Relaxed structures: In0.3125Ga0.6875Sb/In0.25Al0.75As0.5Sb0.5 on In0.125Al0.875Sb(001)

Each layer is strained to the substrate's lattice, and an alloy is one quasirandom cell.

Bulk In0.25Al0.75As0.5Sb0.5, strained in its (001) plane (12 Al, 8 As, 4 In and 8 Sb atoms), relaxed in r2SCAN+rVV10:
32
Lattice="8.7823 0 0 0 8.7823 0 0 0 11.5674" pbc="T T T"
Al 4.39 4.433 0.529
Al 0.014 4.577 0.616
Al 4.48 8.729 0.625
In 8.691 8.623 0.742
Sb 2.233 4.446 2.132
Sb 6.559 4.519 2.065
As 6.44 8.643 2.124
Sb 2.313 8.754 2.208
In 6.561 2.1 3.532
Al 6.442 6.69 3.627
Al 2.211 2.22 3.654
Al 2.338 6.584 3.742
As 4.43 6.615 5.109
Sb 8.748 6.618 5.052
Sb 0.035 2.16 5.206
Sb 4.347 2.181 5.237
Al 4.502 4.553 6.506
Al 8.655 4.445 6.596
Al 4.394 8.624 6.605
Al 0.005 8.713 6.696
Sb 2.227 4.504 7.926
As 6.539 4.527 7.93
As 2.23 8.626 7.941
As 6.559 8.648 7.933
In 6.475 2.196 9.283
In 2.325 2.084 9.373
Al 6.561 6.589 9.369
Al 2.221 6.673 9.462
As 8.766 6.541 10.665
As 4.411 6.616 10.763
Sb 8.763 2.254 10.876
As 4.434 2.16 10.954

A superlattice of the two layers (18 Al, 10 As, 15 Ga, 15 In and 38 Sb atoms), relaxed in r2SCAN:
96
Lattice="8.7823 0 0 0 8.7823 0 0 0 36.188" pbc="T T T"
In 0.013 4.447 0.889
Ga 4.363 4.52 0.873
In 0.054 8.739 0.916
In 4.338 8.682 0.86
Sb 6.487 4.504 2.433
Sb 2.28 4.438 2.536
Sb 6.573 8.691 2.5
Sb 2.213 8.769 2.656
In 6.556 2.222 4.034
Ga 6.57 6.579 4.044
Ga 2.23 2.237 4.067
Ga 2.207 6.572 4.118
Sb 0.078 2.213 5.617
Sb 4.419 6.587 5.582
Sb 8.75 6.574 5.557
Sb 4.314 2.205 5.675
Ga 4.4 4.424 7.108
Ga 8.772 4.415 7.09
Ga 4.396 8.756 7.103
Ga 8.773 8.762 7.086
Sb 2.191 4.482 8.545
Sb 6.574 0.006 8.625
Sb 6.589 4.388 8.608
Sb 2.201 8.689 8.562
In 2.209 2.204 10.143
Ga 6.568 2.211 10.131
Ga 2.21 6.573 10.113
Ga 6.572 6.574 10.12
Sb 4.376 6.512 11.64
Sb 0.015 6.58 11.566
Sb 8.682 2.192 11.686
Sb 4.484 2.279 11.751
In 0.015 4.427 13.323
Ga 4.386 4.429 13.278
In 0.001 8.735 13.317
In 4.399 8.752 13.312
Sb 2.309 4.377 14.933
Sb 6.481 4.5 14.861
Sb 2.201 0.013 15.019
Sb 6.591 8.667 14.999
Ga 2.24 6.57 16.447
Ga 2.234 2.207 16.509
In 6.574 2.235 16.479
Ga 6.544 6.537 16.511
Sb 0.02 6.478 17.904
Sb 4.371 6.586 18.033
Sb 4.326 2.167 18.122
Sb 0.09 2.277 18.056
Al 4.358 4.399 19.545
Al 0.046 4.437 19.578
Al 4.447 8.743 19.611
In 8.739 8.709 19.588
Sb 6.576 4.479 20.998
As 6.486 8.661 21.004
Sb 2.22 4.416 21.134
Sb 2.289 8.76 21.174
In 6.566 2.077 22.476
Al 6.471 6.694 22.505
Al 2.21 2.203 22.633
Al 2.319 6.583 22.681
As 4.448 6.616 23.986
Sb 8.738 6.618 23.969
Sb 0.029 2.156 24.147
Sb 4.357 2.174 24.173
Al 4.509 4.564 25.399
Al 8.65 4.449 25.501
Al 4.402 8.611 25.497
Al 0.001 8.707 25.601
Sb 2.228 4.51 26.809
As 6.54 4.531 26.818
As 2.232 8.621 26.812
As 6.559 8.644 26.81
In 6.481 2.19 28.143
In 2.323 2.077 28.237
Al 6.564 6.597 28.231
Al 2.221 6.683 28.33
As 8.761 6.565 29.516
As 4.418 6.627 29.596
Sb 8.759 2.242 29.738
As 4.441 2.155 29.795
Al 4.394 4.44 30.891
Al 0.004 4.589 30.993
Al 4.495 8.725 31.023
In 8.673 8.62 31.196
Sb 6.549 4.538 32.424
Sb 2.236 4.461 32.453
As 6.408 8.637 32.58
Sb 2.343 8.75 32.591
In 6.532 2.149 33.91
Al 2.229 2.25 33.958
Al 2.358 6.562 34.087
Al 6.399 6.645 34.051
Sb 8.775 6.609 35.338
Sb 0.068 2.188 35.458
As 4.375 6.499 35.531
Sb 4.305 2.31 35.591
